Crystal record: WCd6 (Fm-3m)

This crystal was modelled from WZn6 (Fm-3m; itself a constructed crystal) by replacing Zn by Cd.

Method
PBEsol: plane-wave DFT (VASP), gave the structure
PET-OMAD-S: machine-learned potential, relaxed for itself
r2SCAN: meta-GGA DFT (GPAW), relaxed for itself
LDA: plane-wave DFT (Quantum ESPRESSO), relaxed for itself

Computing times, on virtual CPUs of a shared AMD EPYC server
Method | k-points | One run
PBEsol (VASP) | 8×8×8 | not given
LDA (Quantum ESPRESSO) | 8×8×8 | 3.6 min on 2 CPUs
r2SCAN (GPAW) | 8×8×8 | not given
OFR2 (VASP) | 8×8×8 | not given
PET-OMAD-S | n/a | 1 s on 1 CPU
One run is the wall time to compute the 7-atom cell from scratch, at fixed geometry with those k-points, plus any analysis of its bands, orbitals and charges, which differs between methods.

The density of states is a broadened average over interpolated bands, and can be 20% or more from the value at the Fermi level itself.

Properties
Formation energy (eV/atom): PBEsol gives 0.255, PET-OMAD-S gives 0.262, r2SCAN gives 0.240, LDA gives 0.232
Volume per atom (Å³): PBEsol gives 20.92, PET-OMAD-S gives 20.77, r2SCAN gives 21.26, LDA gives 19.97
Bulk modulus (GPa): PBEsol gives 90, PET-OMAD-S gives 86, r2SCAN gives 88
Density of states at E_F (states/eV per atom): PBEsol gives 0.60, r2SCAN gives 0.53, LDA gives 0.57
Shear modulus (GPa): PBEsol gives 40, PET-OMAD-S gives 37, r2SCAN gives 37
Debye temperature from elasticity (K): PBEsol gives 245, PET-OMAD-S gives 235, r2SCAN gives 238

It has no band gap in PBEsol, and the states at the Fermi level are mainly W d. The hybrid HSEsol in the program VASP has no result, as it failed a test of convergence. The hybrid HSE06 in the program VASP has no result, as it failed a test of convergence.

Stability
At 0 K, PBEsol finds no imaginary vibration at the zone centre. In PBEsol it is unstable against its elements.

Structure
The crystal is cubic (Fm-3m). Its primitive cell in POSCAR format:
WCd6
1.0
0 4.1836 4.1836
4.1836 0 4.1836
4.1836 4.1836 0
Cd W
6 1
Direct
0.5 0 0
0.5 0 0.5
0 0.5 0.5
0 0.5 0
0.5 0.5 0
0 0 0.5
0 0 0